Relaxed point defects in AlGa4N5 (P-4m2)

Each is one defect in a periodic cell, named by the atoms that it adds and removes. Nearby atoms may have rearranged, and its site needn't be the most stable one. Unless it was free, the lattice is the bulk crystal's, which may come from another functional.

One interstitial N atom (Al16Ga64N81, charge +1, atomic moments summing to 1.5 μB), loosely relaxed in r2SCAN+rVV10:
161
Lattice="6.3157 6.3157 0 -6.3157 6.3157 0 0 0 22.2954" pbc="T T T"
Al -0.288 1.573 0.782
Al -3.013 7.888 0.892
Al -3.158 4.729 1.033
Al -0.022 4.727 1.029
Al 3.158 4.734 1.033
Al 0.005 7.889 1.027
Al 3.11 7.889 1.02
Al -0.022 11.051 1.029
N 1.42 1.572 1.453
N -4.743 4.75 2.094
N -1.587 4.733 2.091
N 1.573 4.713 2.095
N 4.729 4.731 2.091
N -1.57 7.889 2.087
N 1.565 7.89 2.089
N 4.697 7.89 2.071
N -4.407 7.888 2.627
Ga -1.58 3.158 3.23
Ga -1.572 6.304 3.248
Ga 1.58 6.327 3.243
Ga 4.736 6.307 3.23
Ga -1.572 9.476 3.247
Ga 1.58 9.453 3.243
Ga 1.625 3.355 3.452
Ga -4.691 6.105 3.453
N -0.017 3.163 4.395
N 0.007 6.311 4.373
N 3.165 6.315 4.369
N 6.299 6.3 4.395
N 0.007 9.47 4.373
N 3.165 9.464 4.369
N -3.091 6.266 4.462
N -3.09 9.513 4.461
Ga -0.002 1.574 5.529
Ga -0.008 4.755 5.546
Ga -3.135 7.89 5.55
Ga 0.008 7.89 5.517
Ga 3.16 7.89 5.513
Ga -0.009 11.026 5.547
Ga -3.121 4.685 5.57
Ga 3.194 4.778 5.57
N 1.585 4.741 6.643
N -4.734 7.89 6.634
N 1.585 7.89 6.636
N 4.736 7.89 6.64
N 1.585 11.039 6.643
N -1.559 4.72 6.678
N -1.558 7.89 6.654
N -1.559 11.06 6.679
Ga -1.569 3.14 7.798
Ga 1.582 3.155 7.777
Ga -4.733 6.309 7.777
Ga -1.571 6.314 7.793
Ga 1.581 6.319 7.784
Ga 4.746 6.325 7.798
Ga -1.571 9.466 7.794
Ga 1.581 9.462 7.785
N 0.011 3.149 8.903
N -6.305 6.316 8.902
N -3.157 6.312 8.895
N 0.007 6.313 8.904
N 3.16 6.315 8.9
N -3.157 9.468 8.895
N 0.007 9.468 8.904
N 3.16 9.466 8.9
Ga 0.008 1.574 10.038
Ga -3.157 4.732 10.028
Ga 0.004 4.731 10.031
Ga 3.159 4.732 10.028
Ga -3.157 7.89 10.03
Ga 0.003 7.89 10.036
Ga 3.158 7.89 10.036
Ga 0.004 11.049 10.031
N -1.576 1.575 11.148
N -4.734 4.733 11.148
N -1.577 4.733 11.145
N 1.582 4.733 11.148
N -1.579 7.891 11.148
N -1.578 11.049 11.145
N -4.731 7.891 11.153
N 1.581 7.891 11.153
Ga -1.579 3.155 12.274
Ga 1.581 3.155 12.277
Ga -4.735 6.311 12.277
Ga -1.579 6.311 12.274
Ga 1.58 6.311 12.277
Ga 4.737 6.311 12.274
Ga -1.579 9.471 12.274
Ga 1.58 9.472 12.277
N -3.157 3.155 13.398
N -0.001 3.155 13.396
N -3.156 6.31 13.398
N 0 6.31 13.396
N 3.159 6.31 13.398
N -3.156 9.471 13.398
N -0.001 9.471 13.396
N -0.001 12.626 13.396
Ga -0.004 1.575 14.517
Ga -3.159 4.733 14.523
Ga -0.003 4.733 14.522
Ga 3.157 4.733 14.523
Ga -3.158 7.891 14.518
Ga -0.002 7.891 14.517
Ga 3.158 7.891 14.519
Ga -0.003 11.049 14.522
N 1.575 1.574 15.639
N 1.576 4.729 15.648
N -1.581 7.89 15.645
N 1.577 7.89 15.642
N 4.735 7.89 15.648
N 1.576 11.051 15.648
N -1.581 4.733 15.651
N -1.581 11.048 15.652
Ga 1.571 3.147 16.763
Ga -1.584 3.152 16.768
Ga -4.744 6.317 16.763
Ga -1.584 6.314 16.767
Ga 1.574 6.312 16.76
Ga 4.732 6.313 16.768
Ga -1.584 9.466 16.767
Ga 1.574 9.468 16.76
N -0.005 3.147 17.899
N -3.169 6.321 17.894
N -0.003 6.313 17.893
N 3.148 6.309 17.894
N 6.311 6.316 17.9
N -3.17 9.458 17.893
N -0.003 9.466 17.893
N 3.148 9.468 17.894
Ga -0.011 1.574 19.027
Ga -3.18 4.741 18.999
Ga -0.005 4.732 19.005
Ga 3.135 4.721 19
Ga -3.169 7.889 19.027
Ga -0.007 7.889 19.014
Ga 3.135 7.889 19.01
Ga -0.004 11.047 19.005
N -1.6 4.745 20.125
N 4.717 4.716 20.125
N 1.567 1.573 20.187
N 1.567 4.735 20.162
N -1.583 7.889 20.171
N 1.564 7.888 20.169
N 4.709 7.889 20.164
N 1.567 11.042 20.162
Al -1.643 3.187 21.147
Al 4.673 6.274 21.147
Al 1.561 3.162 21.199
Al -4.755 6.3 21.198
Al -1.566 6.294 21.176
Al 1.559 6.308 21.199
Al -1.567 9.483 21.176
Al 1.559 9.469 21.199
N -0.077 3.201 22.197
N 3.174 3.179 22.246
N -3.141 6.282 22.245
N 6.239 6.261 22.197
N -0.008 6.307 22.276
N 3.132 6.306 22.268
N -0.008 9.47 22.275
N 3.132 9.472 22.268

One interstitial N atom (Al16Ga64N81, charge -1), loosely relaxed in r2SCAN+rVV10:
161
Lattice="6.3157 6.3157 0 -6.3157 6.3157 0 0 0 22.2954" pbc="T T T"
N 0.002 0.002 -0.002
Al -2.955 7.918 0.882
Al -3.148 4.724 1.049
Al -0.01 4.745 1.039
Al 3.159 4.724 1.04
Al 0.034 7.893 1.028
Al 3.126 7.894 1.032
Al -0.014 1.606 1.079
Al 0.009 11.063 1.061
N 1.804 2.005 1.575
N -1.583 4.733 2.099
N 1.563 4.78 2.085
N -1.516 7.877 2.083
N 1.569 7.88 2.091
N 4.641 7.909 2.084
N -1.576 11.047 2.096
N 1.593 10.982 2.106
N 0.995 1.324 2.623
Ga -1.594 3.144 3.24
Ga 1.553 3.152 3.21
Ga -1.584 6.302 3.232
Ga 1.568 6.314 3.237
Ga 4.742 6.327 3.229
Ga -1.593 9.46 3.222
Ga 1.568 9.418 3.251
Ga -4.791 6.095 3.412
N -0.043 3.19 4.409
N -3.14 6.26 4.409
N -0.013 6.31 4.383
N 3.141 6.296 4.38
N -3.177 9.44 4.356
N -0.023 9.443 4.385
N 3.139 9.448 4.393
N -0.098 12.53 4.5
Ga -0.019 1.565 5.476
Ga -3.156 4.688 5.537
Ga -0.027 4.739 5.515
Ga 3.133 4.709 5.488
Ga -3.177 7.868 5.489
Ga -0.019 7.872 5.509
Ga 3.144 7.866 5.508
Ga -0.06 10.977 5.569
N 1.561 4.722 6.642
N -4.753 7.876 6.627
N -1.6 7.872 6.646
N 1.561 7.876 6.649
N 4.719 7.879 6.649
N -1.591 4.721 6.674
N 4.677 4.687 6.68
N 1.561 11.02 6.656
Ga -1.59 3.134 7.772
Ga 1.561 3.138 7.753
Ga -4.754 6.3 7.753
Ga -1.596 6.3 7.776
Ga 1.568 6.297 7.765
Ga 4.717 6.295 7.758
Ga -1.614 9.434 7.787
Ga 1.566 9.448 7.778
N -0.009 3.138 8.902
N 3.127 3.132 8.913
N -3.179 6.302 8.902
N -0.011 6.301 8.904
N 3.143 6.3 8.905
N -0.019 9.452 8.906
N 3.145 9.454 8.909
N -0.015 12.615 8.893
Ga -0.009 1.561 10.02
Ga -3.169 4.723 10.021
Ga -0.008 4.72 10.02
Ga 3.145 4.72 10.022
Ga -3.178 7.874 10.031
Ga -0.009 7.876 10.028
Ga 3.148 7.876 10.027
Ga -0.01 11.039 10.017
N -1.588 4.725 11.149
N -1.588 11.04 11.149
N 1.563 1.564 11.16
N 1.569 4.725 11.155
N -1.591 7.88 11.154
N 1.57 7.882 11.157
N 4.729 7.881 11.153
N 1.568 11.04 11.152
Ga -1.584 3.147 12.274
Ga 1.572 3.147 12.278
Ga -4.745 6.302 12.28
Ga -1.584 6.302 12.276
Ga 1.573 6.303 12.279
Ga 4.732 6.303 12.275
Ga -1.584 9.463 12.274
Ga 1.573 9.463 12.277
N -0.007 3.15 13.403
N -3.161 6.305 13.403
N -0.006 6.306 13.405
N 3.155 6.305 13.403
N -3.161 9.466 13.401
N -0.005 9.465 13.403
N 3.154 9.466 13.402
N -0.007 12.62 13.406
Ga -0.002 1.572 14.531
Ga -3.157 4.728 14.532
Ga -0.002 4.728 14.534
Ga 3.159 4.728 14.532
Ga -3.156 7.888 14.528
Ga -0.002 7.886 14.531
Ga 3.159 7.886 14.529
Ga -0.002 11.044 14.535
N -4.734 7.893 15.646
N 1.58 7.888 15.649
N -1.579 4.73 15.659
N 1.58 4.728 15.653
N -1.579 7.89 15.656
N 4.735 7.889 15.654
N -1.58 11.047 15.659
N 1.58 11.049 15.653
Ga 1.585 3.15 16.787
Ga -1.574 3.15 16.791
Ga -4.731 6.32 16.779
Ga -1.577 6.312 16.79
Ga 1.585 6.308 16.781
Ga 4.74 6.313 16.79
Ga -1.577 9.469 16.792
Ga 1.584 9.467 16.78
N 0.012 0.014 17.896
N 0.009 3.146 17.904
N -3.159 6.324 17.905
N 0.009 6.308 17.899
N 3.158 6.312 17.905
N -3.155 9.471 17.912
N 0.01 9.476 17.902
N 3.158 9.471 17.903
Ga -3.161 4.742 19.034
Ga 0.016 4.723 19.038
Ga 0.017 7.889 19.029
Ga 3.165 7.891 19.041
Ga 0.025 11.071 19.026
Ga 0.01 1.579 19.061
Ga 3.161 4.734 19.055
Ga -3.158 7.898 19.06
N -1.576 4.731 20.136
N 4.77 4.77 20.138
N -1.579 1.58 20.175
N 1.581 4.726 20.181
N -4.729 4.751 20.176
N -4.731 7.896 20.199
N -1.555 7.895 20.161
N 1.587 7.895 20.17
Al -1.599 3.17 21.211
Al -1.543 6.292 21.186
Al 1.592 6.307 21.219
Al 4.752 6.32 21.235
Al -1.516 9.512 21.167
Al 1.587 9.483 21.215
Al 1.58 3.144 21.292
Al -4.725 6.332 21.264
N -3.096 6.273 22.243
N -3.055 9.542 22.173
N -0.067 3.2 22.255
N 0.012 6.323 22.257
N 3.16 6.317 22.269
N 0.023 9.481 22.269
N 3.145 9.474 22.263

One interstitial N atom (Al16Ga64N81, charge -3), loosely relaxed in r2SCAN+rVV10:
161
Lattice="6.3157 6.3157 0 -6.3157 6.3157 0 0 0 22.2954" pbc="T T T"
N 1.578 1.579 0.001
N -0.174 3.33 0.001
N 3.33 3.33 0.001
N -2.986 6.142 0.001
N 6.141 6.143 0.001
N 0.029 6.346 0
N 3.127 6.346 0
N 0.029 9.443 0
N 3.127 9.443 0
Al 0.117 1.578 0.98
Al -3.277 7.894 0.98
Al -3.123 4.698 1.072
Al -0.037 4.775 1.072
Al 3.193 4.775 1.072
Al -0.014 7.894 1.057
Al 3.17 7.894 1.058
Al -0.037 11.013 1.072
N -1.561 1.579 2.116
N 1.578 4.742 2.141
N -1.6 7.894 2.116
N 1.578 7.894 2.133
N 1.578 11.047 2.141
N -1.58 4.736 2.197
N 4.735 4.736 2.197
N 1.577 1.579 2.417
Ga -1.558 3.14 3.255
Ga 1.578 3.177 3.325
Ga -4.738 6.296 3.325
Ga -1.603 6.333 3.255
Ga 1.578 6.317 3.254
Ga 4.758 6.333 3.255
Ga -1.603 9.456 3.255
Ga 1.578 9.472 3.254
N -0.002 6.326 4.416
N 3.157 6.326 4.416
N -0.002 9.462 4.416
N 3.157 9.463 4.416
N -0.026 3.184 4.466
N 3.181 3.184 4.466
N -3.135 6.289 4.466
N 6.29 6.289 4.466
Ga 0.001 1.579 5.515
Ga -3.145 4.715 5.531
Ga -0.015 4.758 5.531
Ga 3.171 4.758 5.531
Ga -3.162 7.894 5.515
Ga -0.002 7.894 5.519
Ga 3.157 7.894 5.519
Ga -0.015 11.03 5.531
N 1.577 1.579 6.671
N -1.58 4.736 6.696
N 1.578 4.748 6.673
N 4.736 4.736 6.696
N -1.578 7.894 6.675
N 1.578 7.894 6.672
N 4.733 7.894 6.675
N 1.578 11.04 6.672
Ga -1.577 3.153 7.78
Ga 1.578 3.161 7.765
Ga -4.738 6.311 7.765
Ga -1.582 6.32 7.78
Ga 1.578 6.32 7.778
Ga 4.739 6.32 7.78
Ga -1.583 9.468 7.78
Ga 1.578 9.469 7.778
N 0.004 3.157 8.913
N 3.152 3.157 8.913
N -6.312 6.316 8.913
N -3.163 6.316 8.913
N -0.001 6.317 8.916
N 3.157 6.317 8.916
N -0.001 9.472 8.916
N 3.157 9.472 8.916
Ga 0.002 1.579 10.023
Ga -3.159 4.737 10.023
Ga 0 4.736 10.024
Ga 3.156 4.736 10.023
Ga -3.162 7.894 10.023
Ga -0.001 7.894 10.026
Ga 3.157 7.894 10.026
Ga 0 11.053 10.023
N -1.578 1.578 11.146
N 1.578 1.579 11.148
N -4.738 4.739 11.149
N -1.58 4.736 11.147
N 1.578 4.734 11.149
N 4.736 4.736 11.147
N -1.582 7.894 11.146
N 1.578 7.894 11.148
Ga -1.579 3.157 12.272
Ga 1.578 3.154 12.273
Ga -4.738 6.318 12.273
Ga -1.58 6.316 12.272
Ga 1.578 6.315 12.27
Ga 4.736 6.316 12.272
Ga -1.58 9.473 12.272
Ga 1.578 9.474 12.27
N 0 0.004 13.382
N 0 3.153 13.382
N -3.159 6.32 13.382
N 0 6.315 13.379
N 3.156 6.315 13.379
N -3.159 9.469 13.382
N 0 9.473 13.379
N 3.156 9.473 13.379
Ga -0.004 1.579 14.53
Ga -3.163 4.739 14.516
Ga 0.003 4.734 14.516
Ga 3.152 4.734 14.516
Ga -3.155 7.894 14.53
Ga 0.003 7.894 14.517
Ga 3.153 7.894 14.517
Ga 0.004 11.055 14.516
N 1.578 1.579 15.625
N -1.58 4.737 15.599
N 1.578 4.74 15.62
N 4.736 4.736 15.599
N -1.569 7.894 15.623
N 1.578 7.894 15.623
N 4.725 7.894 15.623
N 1.578 11.049 15.62
Ga -1.601 3.171 16.764
Ga 1.578 3.155 16.78
Ga -4.738 6.317 16.78
Ga -1.559 6.302 16.764
Ga 1.578 6.315 16.777
Ga 4.715 6.302 16.765
Ga -1.559 9.487 16.764
Ga 1.578 9.473 16.777
N -0.026 3.183 17.83
N 3.182 3.183 17.829
N -3.134 6.29 17.829
N 6.29 6.29 17.83
N 0.009 6.315 17.879
N 3.147 6.315 17.879
N 0.009 9.474 17.879
N 3.147 9.473 17.879
Ga -0.019 1.579 18.971
Ga 0.017 4.714 19.041
Ga 3.139 4.714 19.041
Ga -3.177 4.759 19.041
Ga -3.14 7.894 18.971
Ga 0 7.894 19.041
Ga 3.156 7.894 19.041
Ga 0.017 11.074 19.041
N 1.578 1.578 19.882
N -1.58 4.736 20.099
N 4.736 4.737 20.099
N 1.578 4.719 20.18
N -4.738 4.754 20.18
N -1.575 7.894 20.154
N 1.578 7.894 20.162
N 4.731 7.894 20.154
Al -1.618 3.193 21.223
Al -1.542 6.279 21.223
Al 1.578 6.303 21.238
Al 4.698 6.28 21.223
Al -1.542 9.509 21.223
Al 1.578 9.485 21.238
Al 1.578 3.039 21.318
Al -4.738 6.434 21.318

One interstitial N atom (Al16Ga64N81, charge +2, atomic moments summing to 0.7 μB), loosely relaxed in r2SCAN+rVV10:
161
Lattice="6.3157 6.3157 0 -6.3157 6.3157 0 0 0 22.2954" pbc="T T T"
Al -0.002 1.583 1.017
Al -3.166 4.741 0.999
Al 0.006 4.739 1
Al 3.147 4.738 0.997
Al -3.158 7.898 1.017
Al 0.007 7.898 1.01
Al 3.149 7.898 1.01
Al 0.008 11.058 0.996
N -1.581 4.74 2.043
N 4.735 4.74 2.027
N 1.578 1.583 2.082
N 1.576 4.751 2.066
N -1.571 7.898 2.07
N 1.578 7.899 2.077
N 4.726 7.899 2.071
N 1.579 11.047 2.066
Ga -1.62 3.183 3.162
Ga 1.58 3.174 3.178
Ga -4.741 6.307 3.177
Ga -1.541 6.298 3.161
Ga 1.575 6.322 3.203
Ga 4.689 6.292 3.151
Ga -1.535 9.505 3.152
Ga 1.579 9.476 3.202
N -0.023 3.198 4.307
N 3.193 3.221 4.288
N -3.138 6.284 4.307
N -0.039 12.578 4.286
N -3.162 3.168 4.359
N 0 6.315 4.359
N 3.151 6.322 4.354
N 0.004 9.477 4.354
Ga -0.257 1.562 5.235
Ga -2.909 7.921 5.235
Ga -3.152 4.742 5.488
Ga -0.007 4.741 5.487
Ga 3.168 4.75 5.482
Ga 0.019 7.898 5.476
Ga 3.132 7.901 5.476
Ga -0.012 11.049 5.481
N 1.573 1.582 6.009
N -1.57 1.579 6.615
N -1.58 4.74 6.623
N 1.582 4.732 6.635
N 4.736 4.74 6.625
N -4.742 4.752 6.635
N -1.594 7.902 6.615
N 1.576 7.9 6.624
N -4.727 7.9 7.242
Ga -1.58 3.167 7.755
Ga -1.581 6.313 7.755
Ga 1.576 6.346 7.771
Ga 4.728 6.309 7.762
Ga -1.574 9.487 7.762
Ga 1.579 9.454 7.771
Ga 1.598 3.428 8.018
Ga -4.758 6.057 8.017
N -3.152 3.16 8.89
N -0.035 3.185 8.941
N -3.124 6.296 8.941
N -0.008 6.322 8.89
N 3.156 6.326 8.894
N -0.002 9.472 8.894
N 6.259 6.283 8.96
N -3.104 9.517 8.962
Ga 0.001 7.897 10.042
Ga 3.156 7.901 10.042
Ga -0.012 1.58 10.067
Ga -3.137 4.699 10.085
Ga -0.022 4.784 10.085
Ga 3.185 4.791 10.095
Ga -3.147 7.901 10.066
Ga -0.029 11.008 10.094
N 1.578 1.583 11.151
N -1.58 4.741 11.192
N 4.736 4.741 11.208
N 1.577 4.751 11.163
N -1.57 7.897 11.167
N 1.578 7.898 11.155
N 4.727 7.901 11.166
N 1.579 11.046 11.162
Ga -1.579 3.152 12.321
Ga 1.578 3.163 12.3
Ga -4.737 6.318 12.3
Ga -1.58 6.33 12.321
Ga 1.578 6.329 12.311
Ga 4.739 6.332 12.325
Ga -1.582 9.465 12.324
Ga 1.579 9.467 12.31
N 0.007 0.008 13.417
N -3.16 3.159 13.419
N 0.004 3.16 13.415
N 3.15 3.158 13.417
N -3.163 6.321 13.415
N 0.001 6.322 13.42
N 3.155 6.323 13.42
N 0.002 9.474 13.42
Ga 0.004 1.584 14.558
Ga -3.16 4.741 14.553
Ga 0.001 4.74 14.553
Ga 3.155 4.74 14.553
Ga -3.163 7.898 14.557
Ga 0.001 7.899 14.561
Ga 3.155 7.899 14.561
Ga 0.002 11.057 14.553
N -1.578 1.583 15.666
N 1.578 1.582 15.672
N -4.737 4.74 15.667
N -1.58 4.74 15.662
N 1.578 4.74 15.667
N 4.736 4.74 15.662
N -1.582 7.898 15.666
N 1.578 7.898 15.672
Ga -1.58 3.163 16.797
Ga 1.578 3.162 16.801
Ga -4.738 6.318 16.801
Ga -1.58 6.318 16.796
Ga 1.578 6.317 16.801
Ga 4.736 6.318 16.796
Ga -1.58 9.479 16.796
Ga 1.578 9.479 16.801
N -0.002 0.002 17.914
N -3.158 3.162 17.915
N -0.002 3.162 17.914
N 3.158 3.162 17.914
N -3.158 6.318 17.914
N -0.002 6.318 17.915
N 3.158 6.318 17.915
N -0.002 9.478 17.915
Ga -0.003 1.582 19.039
Ga -3.158 4.74 19.044
Ga -0.002 4.74 19.043
Ga 3.158 4.74 19.044
Ga -3.158 7.898 19.039
Ga -0.003 7.898 19.04
Ga 3.158 7.898 19.041
Ga -0.002 11.056 19.044
N -1.579 1.582 20.178
N 1.578 1.583 20.171
N -4.738 4.741 20.179
N -1.58 4.74 20.182
N 1.578 4.739 20.179
N 4.736 4.74 20.183
N -1.581 7.897 20.178
N 1.578 7.898 20.174
Al -1.58 3.159 21.211
Al 1.577 3.157 21.206
Al -4.738 6.325 21.205
Al -1.58 6.32 21.211
Al 1.577 6.321 21.205
Al 4.736 6.321 21.211
Al -1.58 9.474 21.211
Al 1.578 9.476 21.205
N 0.003 0.01 22.269
N 0.001 3.157 22.271
N 3.153 3.155 22.269
N -3.161 6.324 22.271
N 0.001 6.321 22.268
N 3.154 6.321 22.267
N 0.002 9.474 22.267
N 3.155 9.475 22.268

One interstitial N atom (Al16Ga64N81, charge -2, atomic moments summing to 0.8 μB), relaxed in r2SCAN+rVV10:
161
Lattice="6.3157 6.3157 0 -6.3157 6.3157 0 0 0 22.2954" pbc="T T T"
N 1.578 1.579 0.001
N -0.174 3.33 0.001
N 3.329 3.33 0.001
N -2.986 6.143 0.001
N 6.142 6.143 0.001
N 0.027 6.344 0
N 3.128 6.344 0
N 0.027 9.444 0
N 3.128 9.444 0
Al 0.03 1.579 0.935
Al -3.191 7.894 0.935
Al -3.121 4.688 1.076
Al -0.039 4.784 1.076
Al 3.194 4.784 1.076
Al -0.004 7.894 1.056
Al 3.16 7.894 1.056
Al -0.039 11.004 1.076
N -1.567 1.578 2.099
N 1.578 4.749 2.119
N -1.593 7.894 2.099
N 1.578 7.894 2.125
N 1.578 11.04 2.119
N -1.58 4.736 2.185
N 4.736 4.736 2.185
N 1.578 1.578 2.256
Ga -1.56 3.139 3.247
Ga -1.599 6.334 3.247
Ga 1.578 6.319 3.25
Ga 4.755 6.333 3.247
Ga -1.6 9.455 3.247
Ga 1.578 3.168 3.261
Ga -4.738 6.305 3.261
Ga 1.578 9.47 3.25
N -0.004 3.165 4.42
N 3.16 3.165 4.42
N -3.155 6.307 4.42
N -0.004 6.323 4.398
N 3.16 6.323 4.398
N -0.004 9.465 4.398
N 3.16 9.466 4.398
N -0.004 12.623 4.42
Ga 0.006 1.578 5.507
Ga -3.153 4.728 5.508
Ga -0.007 4.745 5.508
Ga 3.163 4.745 5.508
Ga -3.166 7.894 5.507
Ga -0.001 7.894 5.509
Ga 3.157 7.894 5.509
Ga -0.007 11.044 5.508
N -1.579 1.578 6.653
N 1.578 1.579 6.658
N -1.58 4.736 6.659
N 1.578 4.742 6.651
N 4.736 4.736 6.659
N -1.581 7.894 6.653
N 1.578 7.894 6.655
N 1.578 11.046 6.651
Ga -1.578 3.156 7.765
Ga 1.578 3.161 7.761
Ga -4.738 6.312 7.761
Ga -1.581 6.317 7.765
Ga 1.578 6.316 7.766
Ga 4.737 6.317 7.765
Ga -1.581 9.472 7.765
Ga 1.578 9.472 7.766
N -3.158 3.157 8.902
N 0 3.158 8.901
N 3.155 3.158 8.901
N -6.315 6.315 8.901
N -3.16 6.315 8.901
N -0.002 6.316 8.902
N 3.157 6.315 8.902
N -0.001 9.473 8.902
Ga 0.001 1.579 10.019
Ga -3.159 4.737 10.021
Ga -0.001 4.736 10.021
Ga 3.157 4.736 10.021
Ga -3.161 7.894 10.019
Ga -0.001 7.894 10.021
Ga 3.157 7.894 10.021
Ga -0.001 11.052 10.021
N -1.579 1.579 11.147
N 1.578 1.579 11.148
N -4.738 4.737 11.149
N -1.58 4.736 11.148
N 1.578 4.735 11.149
N 4.736 4.736 11.148
N -1.581 7.894 11.147
N 1.578 7.894 11.148
Ga -1.58 3.158 12.276
Ga 1.578 3.156 12.277
Ga -4.738 6.317 12.277
Ga -1.58 6.315 12.276
Ga 1.578 6.315 12.275
Ga 4.736 6.315 12.276
Ga -1.58 9.473 12.275
Ga 1.578 9.474 12.275
N -0.002 0.001 13.394
N -3.159 3.158 13.393
N -0.002 3.156 13.394
N 3.157 3.156 13.394
N -3.158 6.317 13.394
N -0.001 6.315 13.393
N 3.157 6.315 13.393
N -0.001 9.474 13.393
Ga -0.004 1.579 14.535
Ga -3.16 4.738 14.531
Ga 0 4.735 14.531
Ga 3.156 4.735 14.531
Ga -3.156 7.894 14.535
Ga 0 7.894 14.53
Ga 3.156 7.894 14.53
Ga 0 11.054 14.531
N 1.578 1.579 15.638
N -4.738 4.737 15.642
N -1.58 4.736 15.636
N 1.578 4.736 15.642
N 4.736 4.736 15.636
N -1.574 7.894 15.645
N 1.578 7.894 15.64
N 4.73 7.894 15.645
Ga -1.588 3.163 16.788
Ga 1.578 3.151 16.788
Ga -4.738 6.322 16.788
Ga -1.572 6.31 16.788
Ga 1.578 6.316 16.786
Ga 4.727 6.31 16.788
Ga -1.572 9.479 16.788
Ga 1.578 9.473 16.786
N -0.009 3.161 17.875
N -3.151 6.312 17.875
N 0.007 6.313 17.897
N 3.149 6.313 17.897
N 6.307 6.312 17.875
N -3.151 9.477 17.875
N 0.007 9.476 17.897
N 3.149 9.476 17.897
Ga -0.011 1.579 19.034
Ga 0.018 4.717 19.048
Ga 3.138 4.717 19.048
Ga -3.177 4.756 19.048
Ga -3.149 7.894 19.035
Ga 0.002 7.894 19.046
Ga 3.154 7.894 19.045
Ga 0.018 11.071 19.048
N 1.578 1.579 20.041
N -1.58 4.737 20.11
N 4.736 4.736 20.11
N -4.738 4.749 20.197
N 1.578 4.724 20.197
N -1.568 7.894 20.176
N 1.578 7.894 20.17
N 4.724 7.894 20.176
Al -1.628 3.195 21.219
Al -1.532 6.278 21.219
Al 1.577 6.312 21.239
Al 4.688 6.277 21.219
Al -1.532 9.511 21.219
Al 1.577 9.476 21.239
Al 1.578 3.125 21.362
Al -4.738 6.348 21.362
